Relaxed structures from a DFT study of interstitial O near the interface of amorphous HfO2 on amorphous In3GaZn2O8

They can include metastable forms and reference structures, such as a clean host or a free molecule. Learned potentials proposed many of the starting structures, and made any amorphous part.

A periodic cell (Ga10Hf40In30O161Zn20), relaxed in r2SCAN:
261
Lattice="11 0 0 0 11 0 0 0 26.6804" pbc="T T T"
O 4.344 5.739 0.332
In 1.724 9.252 0.271
O 5.069 0.009 0.512
Ga 0.837 4.087 0.745
O 3.472 8.258 0.727
O 10.506 5.396 0.912
In 9.621 1.839 0.955
Zn 5.069 1.876 1.081
O 0.398 7.789 1.136
O 7.002 5.295 1.426
Zn 6.901 7.383 1.421
O 7.411 9.656 1.482
O 8.848 7.339 1.583
In 9.608 9.387 1.796
O 0.582 2.618 1.914
O 0.697 10.217 1.903
In 1.876 0.958 1.99
O 1.94 5.054 1.983
In 4.867 9.504 1.956
In 3.657 6.504 2.114
Zn 7.219 0.42 2.278
In 8.882 5.261 2.338
O 3.569 2.161 2.41
Ga 0.731 6.456 2.411
O 9.232 0.405 2.475
O 6.424 2.274 2.508
Zn 5.926 4.117 2.463
O 9.14 3.196 2.756
O 5.386 7.606 2.758
O 3.13 10.41 2.924
Zn 3.027 3.796 3.293
O 2.114 7.339 3.298
O 4.598 5.018 3.469
O 5.784 10.709 3.535
O 10.506 5.913 3.667
In 1.535 9.251 3.698
Zn 4.246 0.859 3.82
O 10.261 9.084 3.885
Zn 7.751 2.437 3.966
In 10.996 3.386 3.978
O 0.696 1.272 4.245
O 7.886 5.617 4.233
In 9.947 0.125 4.507
In 5.773 6.579 4.66
In 9.24 7.371 4.67
O 1.858 3.939 4.788
O 8.008 0.691 4.935
O 7.286 8.095 4.866
In 6.643 9.945 5.312
O 3.5 1.354 5.472
O 9.788 3.646 5.631
O 7.049 3.096 5.673
O 3.842 6.914 5.66
O 1.856 9.309 5.748
Ga 8.085 4.65 5.851
In 1.543 1.165 6.213
In 2.616 5.266 6.208
O 4.748 9.714 6.314
O 6.318 5.511 6.361
O 10.665 0.042 6.504
O 9.909 7.938 6.547
Ga 3.361 8.472 6.508
Ga 4.258 0.417 6.883
Zn 5.497 3.589 6.864
In 7.634 1.427 6.952
Zn 0.328 9.173 6.966
O 7.472 10.351 7.192
O 5.571 1.569 7.399
O 8.828 5.317 7.435
O 3.827 4.237 7.495
O 1.015 5.539 7.452
In 10.584 3.979 7.652
O 2.735 0.305 7.881
O 0.859 2.26 7.904
Ga 9.159 7.053 7.933
O 9.085 2.321 8.073
Zn 6.373 6.063 8.168
O 2.856 8.095 8.243
In 10.323 0.576 8.549
O 7.549 7.556 8.738
O 6.344 4.077 8.79
O 0.507 9.762 8.842
Zn 1.486 6.728 8.95
In 7.04 9.678 9.082
Zn 2.145 1.935 9.332
O 10.429 7.019 9.278
Zn 5.428 1.3 9.404
In 4.325 4.462 9.55
In 2.65 9.793 9.503
O 4.977 10.37 9.582
O 7.297 1.176 9.688
In 8.025 3.346 9.741
O 9.07 10.019 9.719
O 10.051 4.234 9.775
O 5.289 6.431 9.817
O 4.003 2.438 9.86
O 2.665 5.661 10.21
Ga 10.527 8.795 10.242
O 10.446 1.19 10.506
O 2.331 0.449 10.721
O 1.369 8.036 10.675
Ga 9.81 5.897 10.764
In 7.032 7.065 10.983
In 3.785 7.2 11.103
In 8.544 0.547 11.243
O 1.674 2.961 11.151
O 8.015 5.249 11.15
O 6.671 9.098 11.155
O 9.176 7.652 11.325
In 10.623 3.023 11.567
O 3.573 9.16 11.612
Ga 5.177 10.13 11.553
O 8.506 2.676 11.749
Zn 0.783 0.379 11.829
In 3.587 1.926 11.9
O 4.087 4.088 12.047
In 2.05 4.791 12.071
O 10.881 5.207 12.147
O 10.828 9.685 12.069
O 5.459 0.889 12.222
O 5.441 6.773 12.533
In 1.382 8.341 12.757
Zn 8.056 4.198 12.883
O 8.102 10.691 13.045
O 10.848 1.511 13.136
O 2.639 6.591 13.148
In 9.17 8.78 13.105
Ga 5.001 5.112 13.238
O 2.653 1.009 13.541
O 5.269 9.854 13.681
O 6.404 4.09 13.783
O 10.754 7.438 13.781
O 1.268 3.93 13.91
Zn 5.905 8.038 13.992
O 7.763 7.733 14.122
Hf 6.403 0.43 14.209
Hf 10.981 5.545 14.345
Zn 3.427 10.369 14.263
O 9.208 4.561 14.386
O 2.291 8.782 14.63
Zn 9.821 0.751 14.675
Hf 1.229 2.035 14.665
O 4.329 5.31 14.975
O 5.223 1.935 15.089
Hf 3.132 6.99 15.326
O 0.56 0.042 15.38
O 8.12 0.496 15.386
O 10.48 2.476 15.645
Zn 8.326 6.769 15.628
O 4.896 7.973 15.665
Hf 5.819 3.92 15.755
O 1.526 5.848 15.801
O 2.486 2.38 16.222
O 9.998 5.911 16.241
O 3.203 10.715 16.223
O 5.929 10.788 16.203
O 10.952 8.293 16.308
O 7.474 2.823 16.387
Hf 9.256 3.857 16.422
O 6.946 5.476 16.371
Hf 1.443 9.795 16.635
Hf 4.363 1.232 16.838
O 7.613 7.966 17.105
Hf 5.758 8.944 17.199
Hf 7.774 0.936 17.308
O 4.657 3.431 17.337
O 2.498 7.835 17.302
O 0.142 4.135 17.596
Hf 0.644 6.372 17.593
O 9.42 10.661 17.711
O 10.693 8.242 17.763
Hf 2.03 3.33 17.897
O 9.261 2.098 18.208
O 8.62 4.668 18.215
O 5.935 1.3 18.32
Hf 7.055 6.015 18.348
O 5.282 7.406 18.439
Hf 8.824 8.873 18.547
O 4.452 9.927 18.534
O 1.283 10.689 18.468
O 7.14 10.048 18.58
O 3.36 1.902 18.675
O 2.167 5.208 18.699
O 0.894 2.158 19.113
Hf 10.484 0.582 19.213
Hf 5.222 3.01 19.444
Hf 10.048 3.697 19.431
O 5.958 4.825 19.356
Hf 3.574 8.164 19.377
O 10.669 5.886 19.518
O 8.267 7.167 19.566
O 1.489 7.754 19.811
Hf 2.482 0.695 20.09
O 9.952 9.508 20.098
Hf 5.854 10.729 20.082
O 6.805 2.436 20.515
Hf 1.514 5.799 20.639
O 3.621 6.577 20.645
O 4.488 1.073 20.74
O 9.814 1.95 20.686
O 8.708 4.491 20.74
O 2.711 9.743 20.763
O 5.069 9.051 20.927
O 0.621 0.204 21
O 0.473 4.001 21.047
O 4.266 3.704 21.14
Hf 9.297 6.33 21.172
Hf 0.699 9.094 21.231
O 7.312 10.658 21.402
O 2.276 1.939 21.726
O 0.094 6.982 21.913
Hf 7.474 3.485 21.999
Hf 0.291 2.153 22.084
O 8.05 7.622 22.122
Hf 4.39 5.508 22.209
O 6.406 5.214 22.386
O 2.256 5.651 22.535
Hf 3.896 9.148 22.609
Hf 4.129 2.17 22.657
Hf 8.212 9.537 22.682
O 1.956 8.577 22.849
O 10.227 9.402 22.836
O 4.189 0.048 23.121
O 8.851 5.365 23.093
O 6.176 2.367 23.262
O 8.895 2.611 23.272
O 4.793 7.375 23.281
O 4.027 4.069 23.625
O 0.594 0.679 23.734
O 0.431 3.257 23.818
Hf 7.255 6.597 23.813
Hf 1.343 6.868 23.832
O 7.263 8.662 24.274
O 8.614 10.93 24.266
Hf 9.726 4.205 24.547
O 3.206 1.851 24.564
Hf 7.517 1.71 24.683
Hf 10.505 10.254 24.715
O 6.13 0.195 24.923
O 10.926 5.908 24.913
O 3.746 9.209 24.867
O 5.753 5.795 25.003
O 2.799 6.305 25.059
Hf 4.123 0.132 25.265
Hf 1.17 1.899 25.273
O 0.58 8.502 25.257
O 8.044 3.514 25.493
O 8.398 6.28 25.499
Hf 3.861 4.315 25.597
Hf 4.481 7.382 25.595
Hf 7.272 9.899 26.086
O 10.844 0.577 26.219
O 10.598 3.129 26.202
O 9.282 9.156 26.227
O 5.296 3.139 26.342
O 2.168 3.515 26.285
Zn 6.755 4.684 26.305
Hf 10.028 7.116 26.361
O 2.383 0.314 26.511
O 7.922 0.97 26.648
O 6.036 8.291 26.565

A periodic cell (Ga10Hf40In30O161Zn20, charge +1, net moment 1 μB), relaxed in r2SCAN:
261
Lattice="11 0 0 0 11 0 0 0 26.6804" pbc="T T T"
O 4.353 5.736 0.336
In 1.728 9.248 0.281
O 5.074 0.008 0.526
Ga 0.839 4.082 0.75
O 3.481 8.255 0.728
O 10.507 5.387 0.913
In 9.628 1.833 0.959
Zn 5.059 1.877 1.094
O 0.409 7.777 1.135
O 7.003 5.294 1.424
Zn 6.905 7.381 1.427
O 7.418 9.652 1.48
O 8.854 7.337 1.581
In 9.61 9.385 1.798
O 0.575 2.613 1.915
O 0.694 10.209 1.91
In 1.867 0.954 2.009
O 1.94 5.048 1.991
In 4.861 9.502 1.967
In 3.656 6.5 2.116
Zn 7.215 0.418 2.273
In 8.879 5.26 2.339
O 3.56 2.16 2.418
Ga 0.732 6.45 2.417
O 9.226 0.403 2.479
O 6.418 2.271 2.513
Zn 5.925 4.119 2.464
O 9.133 3.195 2.76
O 5.386 7.604 2.759
O 3.125 10.405 2.934
Zn 3.022 3.795 3.307
O 2.115 7.334 3.305
O 4.594 5.016 3.473
O 5.784 10.707 3.54
O 10.503 5.91 3.671
In 1.532 9.244 3.708
Zn 4.249 0.861 3.818
O 10.257 9.082 3.89
Zn 7.744 2.432 3.968
In 10.981 3.394 3.977
O 0.682 1.278 4.241
O 7.877 5.626 4.231
In 9.937 0.125 4.508
In 5.761 6.585 4.661
In 9.23 7.373 4.67
O 1.844 3.928 4.802
O 7.276 8.097 4.887
O 8.002 0.695 4.95
In 6.637 9.949 5.321
O 3.485 1.356 5.463
O 9.772 3.657 5.632
O 7.031 3.102 5.67
O 3.831 6.915 5.674
Ga 8.067 4.656 5.848
O 1.845 9.3 5.761
In 1.528 1.201 6.203
In 2.591 5.277 6.207
O 4.738 9.714 6.331
O 6.297 5.514 6.36
O 10.664 0.053 6.503
O 9.889 7.952 6.55
Ga 3.35 8.471 6.52
Zn 5.471 3.6 6.844
Ga 4.238 0.42 6.872
In 7.608 1.444 6.96
Zn 0.312 9.182 6.966
O 7.447 10.368 7.208
O 5.541 1.582 7.396
O 8.801 5.33 7.436
O 3.797 4.231 7.488
O 0.995 5.554 7.462
In 10.56 3.998 7.643
O 2.716 0.326 7.882
O 0.838 2.279 7.906
Ga 9.13 7.067 7.929
O 9.065 2.341 8.081
Zn 6.36 6.074 8.165
O 2.841 8.101 8.262
In 10.307 0.592 8.531
O 6.317 4.097 8.785
O 7.525 7.566 8.752
O 0.48 9.774 8.853
Zn 1.453 6.744 8.958
In 6.991 9.667 9.077
Zn 2.15 1.942 9.301
O 10.386 7.037 9.284
Zn 5.377 1.312 9.392
In 4.305 4.474 9.53
In 2.619 9.81 9.493
O 4.947 10.38 9.594
O 7.245 1.243 9.681
In 7.992 3.378 9.74
O 9.026 10.034 9.712
O 10.021 4.273 9.773
O 5.286 6.44 9.827
O 3.971 2.46 9.877
O 2.655 5.67 10.21
Ga 10.493 8.81 10.247
O 10.408 1.204 10.491
O 2.309 0.471 10.718
O 1.305 8.013 10.69
Ga 9.791 5.936 10.781
In 7.02 7.092 11.009
In 3.781 7.207 11.083
In 8.484 0.561 11.187
O 1.65 2.982 11.182
O 8.002 5.272 11.177
O 6.636 9.127 11.181
O 9.158 7.689 11.356
In 10.596 3.06 11.495
O 3.507 9.156 11.586
Ga 5.114 10.136 11.562
Zn 0.747 0.403 11.797
O 8.495 2.691 11.765
In 3.524 1.931 11.916
O 4.05 4.077 12.084
In 2.032 4.824 12.067
O 10.813 9.717 12.065
O 5.382 0.902 12.24
O 10.87 5.245 12.165
O 5.411 6.76 12.546
In 1.369 8.365 12.756
Zn 8.047 4.216 12.897
O 10.85 1.581 13.106
In 9.162 8.853 13.133
O 8.085 10.802 13.052
Ga 5.011 5.082 13.243
O 2.611 6.607 13.167
O 2.552 1.005 13.584
O 5.156 9.845 13.654
O 6.409 4.077 13.828
O 10.728 7.514 13.836
O 1.27 4.007 13.967
Zn 5.872 8.06 13.982
O 7.736 7.768 14.089
Hf 6.266 0.446 14.218
Zn 9.418 1.061 14.289
Zn 3.339 10.369 14.344
O 9.216 4.572 14.404
Hf 10.964 5.631 14.361
Hf 1.171 2.162 14.636
O 2.236 8.759 14.684
O 4.306 5.27 14.972
O 10.381 10.32 14.975
O 5.164 1.947 15.12
Hf 3.159 6.96 15.282
O 7.949 0.593 15.393
O 0.544 10.793 15.402
O 10.393 2.35 15.609
Zn 8.268 6.732 15.567
O 4.903 7.946 15.677
Hf 5.797 3.916 15.805
O 1.488 5.96 15.817
O 5.754 10.72 16.147
O 2.403 2.344 16.229
O 9.993 5.956 16.241
O 3.033 10.738 16.294
O 7.469 2.873 16.445
Hf 9.273 3.859 16.426
O 6.915 5.496 16.383
Hf 4.32 1.185 16.862
Hf 1.532 9.522 16.902
O 7.668 7.961 17.054
Hf 5.825 8.927 17.199
Hf 7.81 0.96 17.342
O 4.571 3.41 17.348
O 2.576 7.825 17.316
O 10.843 8.254 17.429
O 0.167 4.096 17.553
Hf 0.618 6.332 17.657
O 9.506 10.709 17.669
Hf 2.075 3.298 17.924
O 9.266 2.108 18.242
O 8.674 4.684 18.195
O 5.949 1.282 18.299
Hf 9.059 8.829 18.346
Hf 7.108 6.033 18.353
O 5.356 7.399 18.462
O 4.5 9.903 18.526
O 7.238 10.05 18.507
O 1.335 10.604 18.554
O 3.374 1.842 18.691
O 2.181 5.185 18.704
O 0.914 2.117 19.109
Hf 10.5 0.573 19.259
O 6.006 4.792 19.297
Hf 10.074 3.688 19.437
Hf 5.252 2.994 19.457
O 10.704 5.868 19.509
O 8.378 7.207 19.498
Hf 3.692 8.143 19.466
O 1.56 7.737 19.793
O 10.034 9.5 20.007
Hf 5.92 10.706 20.038
Hf 2.524 0.673 20.144
O 6.853 2.427 20.494
O 4.543 1.036 20.745
O 9.836 1.951 20.705
O 8.724 4.507 20.715
Hf 1.558 5.784 20.652
O 3.674 6.52 20.659
O 2.753 9.726 20.799
O 5.101 9.027 20.924
O 0.646 0.195 21.035
O 0.509 3.987 21.032
O 4.317 3.684 21.15
Hf 9.313 6.349 21.157
Hf 0.728 9.079 21.219
O 7.349 10.648 21.381
O 2.312 1.937 21.742
O 0.123 6.979 21.882
Hf 7.516 3.472 21.993
Hf 0.32 2.149 22.108
O 8.045 7.61 22.098
Hf 4.422 5.486 22.257
O 6.436 5.192 22.385
O 2.276 5.637 22.545
Hf 3.918 9.145 22.638
Hf 4.171 2.15 22.675
Hf 8.226 9.523 22.674
O 10.241 9.39 22.808
O 1.979 8.562 22.851
O 4.212 0.042 23.135
O 8.881 5.362 23.077
O 6.214 2.354 23.248
O 8.932 2.605 23.269
O 4.818 7.366 23.281
O 4.048 4.041 23.641
O 0.615 0.673 23.738
O 0.46 3.257 23.826
Hf 7.277 6.582 23.812
Hf 1.363 6.86 23.844
O 7.287 8.645 24.268
O 8.633 10.917 24.253
O 3.229 1.838 24.58
Hf 9.742 4.204 24.55
Hf 7.544 1.695 24.682
Hf 10.522 10.243 24.706
O 6.146 0.188 24.93
O 10.945 5.903 24.917
O 3.766 9.199 24.868
O 5.768 5.784 24.999
O 2.818 6.294 25.058
Hf 4.138 0.123 25.286
Hf 1.186 1.887 25.287
O 0.596 8.496 25.253
O 8.054 3.506 25.48
O 8.42 6.255 25.491
Hf 3.868 4.303 25.614
Hf 4.5 7.372 25.605
Hf 7.292 9.887 26.085
O 10.851 0.561 26.213
O 10.606 3.118 26.2
O 9.296 9.146 26.222
O 2.177 3.504 26.298
Zn 6.769 4.671 26.306
O 5.305 3.138 26.358
Hf 10.039 7.109 26.364
O 2.39 0.305 26.52
O 7.941 0.96 26.642
O 6.055 8.282 26.558

A periodic cell (Ga10Hf40In30O161Zn20, charge +1, net moment 1 μB), relaxed in r2SCAN:
261
Lattice="11 0 0 0 11 0 0 0 26.6804" pbc="T T T"
O 4.354 5.735 0.336
In 1.729 9.248 0.281
O 5.075 0.008 0.526
O 3.482 8.255 0.728
Ga 0.84 4.081 0.75
O 10.508 5.387 0.914
In 9.629 1.833 0.96
Zn 5.06 1.876 1.094
O 0.41 7.777 1.136
O 7.004 5.294 1.425
Zn 6.906 7.381 1.428
O 7.419 9.652 1.48
O 8.854 7.336 1.581
In 9.611 9.385 1.798
O 0.576 2.613 1.915
O 0.695 10.209 1.91
In 1.869 0.953 2.01
O 1.941 5.047 1.991
In 4.862 9.502 1.968
In 3.657 6.5 2.117
Zn 7.216 0.418 2.273
In 8.88 5.259 2.339
O 3.562 2.16 2.419
Ga 0.733 6.449 2.417
O 9.227 0.403 2.48
O 6.42 2.271 2.513
Zn 5.926 4.119 2.464
O 9.134 3.195 2.76
O 5.387 7.604 2.76
O 3.126 10.405 2.935
Zn 3.023 3.794 3.308
O 2.116 7.333 3.305
O 4.595 5.016 3.474
O 5.785 10.707 3.54
O 10.504 5.909 3.671
In 1.533 9.243 3.709
Zn 4.249 0.86 3.819
O 10.258 9.082 3.89
Zn 7.745 2.432 3.969
In 10.982 3.394 3.977
O 0.682 1.278 4.241
O 7.878 5.625 4.232
In 9.938 0.125 4.508
In 5.762 6.585 4.662
In 9.231 7.372 4.671
O 1.845 3.928 4.803
O 7.277 8.096 4.887
O 8.002 0.695 4.951
In 6.638 9.949 5.321
O 3.486 1.355 5.464
O 9.773 3.657 5.633
O 7.032 3.102 5.671
O 3.831 6.915 5.674
Ga 8.068 4.656 5.848
O 1.846 9.3 5.761
In 1.529 1.201 6.203
In 2.592 5.277 6.208
O 4.739 9.714 6.331
O 6.298 5.513 6.361
O 10.665 0.053 6.503
Ga 3.351 8.471 6.52
O 9.889 7.951 6.55
Zn 5.472 3.6 6.844
Ga 4.239 0.42 6.873
In 7.609 1.444 6.961
Zn 0.313 9.181 6.966
O 7.448 10.368 7.208
O 5.542 1.582 7.396
O 8.802 5.329 7.436
O 3.798 4.231 7.488
O 0.996 5.554 7.462
In 10.562 3.997 7.643
O 2.717 0.326 7.883
O 0.839 2.279 7.907
Ga 9.131 7.066 7.929
O 9.066 2.341 8.081
Zn 6.361 6.074 8.165
O 2.842 8.1 8.263
In 10.308 0.592 8.531
O 6.318 4.097 8.786
O 7.526 7.565 8.752
O 0.481 9.773 8.853
Zn 1.454 6.743 8.959
In 6.992 9.667 9.078
Zn 2.151 1.942 9.301
O 10.387 7.037 9.284
Zn 5.378 1.312 9.393
In 4.306 4.473 9.53
In 2.62 9.809 9.494
O 4.948 10.38 9.594
O 7.246 1.243 9.682
In 7.993 3.378 9.74
O 9.026 10.034 9.712
O 10.022 4.273 9.774
O 5.287 6.44 9.827
O 3.972 2.459 9.877
O 2.655 5.67 10.211
Ga 10.494 8.809 10.247
O 10.409 1.203 10.492
O 2.31 0.47 10.718
O 1.305 8.013 10.691
Ga 9.792 5.936 10.782
In 7.021 7.091 11.009
In 3.782 7.206 11.085
In 8.485 0.561 11.187
O 1.652 2.982 11.182
O 8.003 5.272 11.178
O 6.637 9.127 11.181
O 9.159 7.689 11.356
In 10.597 3.059 11.495
O 3.508 9.156 11.586
Ga 5.115 10.136 11.562
Zn 0.748 0.403 11.798
O 8.496 2.691 11.765
In 3.525 1.93 11.917
O 4.051 4.077 12.084
In 2.033 4.823 12.068
O 10.814 9.717 12.065
O 5.383 0.902 12.24
O 10.871 5.244 12.165
O 5.412 6.76 12.547
In 1.37 8.364 12.756
Zn 8.049 4.216 12.897
O 10.851 1.581 13.107
In 9.163 8.853 13.133
O 8.086 10.802 13.053
Ga 5.012 5.082 13.244
O 2.612 6.607 13.166
O 2.553 1.004 13.584
O 5.157 9.845 13.654
O 6.41 4.077 13.829
O 10.729 7.514 13.836
O 1.271 4.007 13.967
Zn 5.873 8.06 13.982
O 7.737 7.768 14.09
Hf 6.267 0.446 14.218
Zn 9.42 1.06 14.29
Zn 3.34 10.368 14.345
O 9.217 4.572 14.404
Hf 10.965 5.631 14.361
Hf 1.172 2.161 14.637
O 2.237 8.758 14.684
O 4.307 5.27 14.973
O 10.383 10.32 14.976
O 5.165 1.947 15.12
Hf 3.16 6.96 15.283
O 7.95 0.593 15.393
O 0.546 10.793 15.402
O 10.395 2.35 15.609
Zn 8.269 6.732 15.568
O 4.904 7.946 15.678
Hf 5.798 3.916 15.805
O 1.489 5.96 15.817
O 5.756 10.72 16.147
O 2.404 2.343 16.23
O 9.994 5.956 16.241
O 3.035 10.737 16.295
O 7.47 2.873 16.445
Hf 9.274 3.859 16.427
O 6.916 5.495 16.384
Hf 4.322 1.185 16.863
Hf 1.533 9.522 16.903
O 7.669 7.96 17.055
Hf 5.826 8.926 17.199
Hf 7.811 0.959 17.343
O 4.571 3.41 17.348
O 2.576 7.824 17.316
O 10.844 8.254 17.43
O 0.168 4.096 17.553
Hf 0.62 6.332 17.657
O 9.507 10.709 17.67
Hf 2.077 3.298 17.924
O 9.267 2.108 18.242
O 8.675 4.684 18.195
O 5.951 1.282 18.3
Hf 9.06 8.829 18.347
Hf 7.11 6.033 18.353
O 5.356 7.398 18.462
O 4.501 9.902 18.526
O 7.239 10.05 18.507
O 1.336 10.603 18.555
O 3.375 1.841 18.692
O 2.182 5.184 18.704
O 0.915 2.117 19.11
Hf 10.501 0.573 19.26
O 6.007 4.792 19.297
Hf 10.075 3.687 19.438
Hf 5.253 2.994 19.457
O 10.705 5.868 19.51
O 8.379 7.207 19.498
Hf 3.693 8.143 19.467
O 1.561 7.737 19.794
O 10.035 9.5 20.007
Hf 5.921 10.705 20.039
Hf 2.525 0.673 20.145
O 6.854 2.428 20.495
O 4.544 1.035 20.746
O 9.837 1.951 20.705
O 8.725 4.507 20.715
Hf 1.559 5.784 20.652
O 3.674 6.519 20.659
O 2.754 9.726 20.799
O 5.102 9.027 20.924
O 0.647 0.195 21.035
O 0.51 3.987 21.033
O 4.318 3.684 21.151
Hf 9.314 6.349 21.157
Hf 0.729 9.079 21.219
O 7.351 10.647 21.382
O 2.313 1.937 21.743
O 0.124 6.979 21.882
Hf 7.518 3.473 21.994
Hf 0.321 2.149 22.108
O 8.047 7.61 22.099
Hf 4.423 5.486 22.257
O 6.437 5.192 22.385
O 2.276 5.637 22.545
Hf 3.919 9.144 22.638
Hf 4.173 2.149 22.676
Hf 8.227 9.523 22.674
O 10.242 9.39 22.808
O 1.98 8.562 22.852
O 4.213 0.042 23.136
O 8.881 5.36 23.077
O 6.215 2.354 23.248
O 8.933 2.604 23.27
O 4.819 7.365 23.282
O 4.049 4.041 23.642
O 0.616 0.673 23.738
O 0.461 3.257 23.826
Hf 7.278 6.582 23.812
Hf 1.364 6.86 23.844
O 7.288 8.645 24.268
O 8.634 10.916 24.254
O 3.23 1.837 24.58
Hf 9.743 4.204 24.551
Hf 7.545 1.694 24.682
Hf 10.523 10.243 24.707
O 6.147 0.188 24.931
O 10.946 5.902 24.917
O 3.767 9.198 24.868
O 5.769 5.784 25
O 2.819 6.294 25.058
Hf 4.139 0.123 25.287
Hf 1.187 1.887 25.288
O 0.597 8.496 25.254
O 8.055 3.505 25.481
O 8.421 6.254 25.491
Hf 3.869 4.303 25.615
Hf 4.501 7.372 25.606
Hf 7.293 9.887 26.085
O 10.852 0.561 26.214
O 10.607 3.117 26.201
O 9.297 9.146 26.223
O 2.178 3.504 26.299
Zn 6.77 4.671 26.307
O 5.306 3.137 26.359
Hf 10.04 7.109 26.365
O 2.391 0.305 26.52
O 7.942 0.959 26.642
O 6.056 8.282 26.559
